Relaxed surfaces of CaGeI4 (C2/m)

Miller indices refer to the conventional cell with roughly a = 16.5 Å, b = 4.4 Å, c = 7.7 Å, beta = 117.7°. A slab's termination, or an adsorbate's site, needn't be the most stable one. Unless it was free, the lattice is the bulk crystal's, which may come from another functional.

A (100) slab (2 Ca, 2 Ge and 8 I atoms), relaxed in r2SCAN+rVV10:
12
Lattice="4.3386 0 0 0 7.5761 0 0 0 25.4624" pbc="T T F"
I 0 2.464 7.474
I 2.169 6.407 7.527
Ca 2.169 3.806 9.246
Ge 0 0.029 9.26
I 2.169 1.23 11.005
I 0 5.153 11.009
I 0 2.629 14.457
I 2.169 6.282 14.454
Ca 0 0.052 16.216
Ge 2.169 3.83 16.202
I 0 5.028 17.935
I 2.169 1.395 17.988

A (40-1) slab (4 Ca, 4 Ge and 16 I atoms), relaxed in r2SCAN+rVV10 with the first 10 atoms held:
24
Lattice="4.3386 0 0 2.1693 13.3262 0 0 0 30.4642" pbc="T T F"
Ca 4.339 6.474 12.251
I 2.169 8.537 13.058
I 4.339 1.309 13.353
Ge 2.169 3.237 14.219
I 4.339 5.165 15.084
I 4.339 11.263 15.38
Ca 0 0 16.186
I 2.169 2.063 16.993
I 2.169 8.161 17.288
Ge 4.339 10.089 18.154
I 2.169 11.043 7.563
Ca 4.339 13.09 8.546
I 4.339 1.84 8.747
I 4.339 7.849 9.437
Ge 2.169 9.747 10.324
I 4.339 11.662 11.264
I 2.169 4.416 11.441
I 2.169 12.012 19.009
I 4.339 4.801 19.287
Ca 2.169 6.911 20.179
I 4.339 8.974 20.948
I 2.169 1.711 21.123
Ge 4.339 3.536 21.798
I 2.169 5.52 22.881

A (100) slab (3 Ca, 3 Ge and 12 I atoms), relaxed in r2SCAN+rVV10 with the first 6 atoms held:
18
Lattice="4.3386 0 0 0 7.5761 0 0 0 32.384" pbc="T T F"
I 2.169 6.279 14.432
I 0 2.637 14.451
Ca 0 0.047 16.192
Ge 2.169 3.835 16.192
I 0 5.033 17.933
I 2.169 1.391 17.952
I 0 2.464 7.474
I 2.169 6.407 7.527
Ca 2.169 3.806 9.246
Ge 0 0.029 9.26
I 2.169 1.23 11.005
I 0 5.153 11.009
I 0 2.518 21.375
I 2.169 6.441 21.379
Ge 0 0.065 23.124
Ca 2.169 3.864 23.138
I 2.169 1.264 24.857
I 0 5.206 24.91
